Relaxed structures from a DFT study of gaseous ZnMeI; name: iodo(methyl)zinc

They can include metastable forms and fragments. An ion may have rearranged or come apart. Learned potentials proposed many of the starting structures.

The cation of ZnMeI (1 C, 3 H, 1 I and 1 Zn atoms, charge +1, doublet), relaxed in ωB97X-D3(BJ):
6
pbc="F F F"
Zn -1.01 -0.01 -0.173
C 0.886 0.013 0.154
H 1.073 -0.323 1.174
H 1.374 -0.656 -0.555
H 1.255 1.03 0.021
I -3.579 -0.054 -0.62

The anion of ZnMeI (1 C, 3 H, 1 I and 1 Zn atoms, charge -1, doublet), relaxed in ωB97X-D3(BJ):
6
pbc="F F F"
Zn -1.101 -0.802 0.399
C 0.766 -0.014 0.205
H 1.528 -0.603 0.725
H 1.026 0.046 -0.858
H 0.771 1.005 0.613
I -2.989 0.368 -1.084
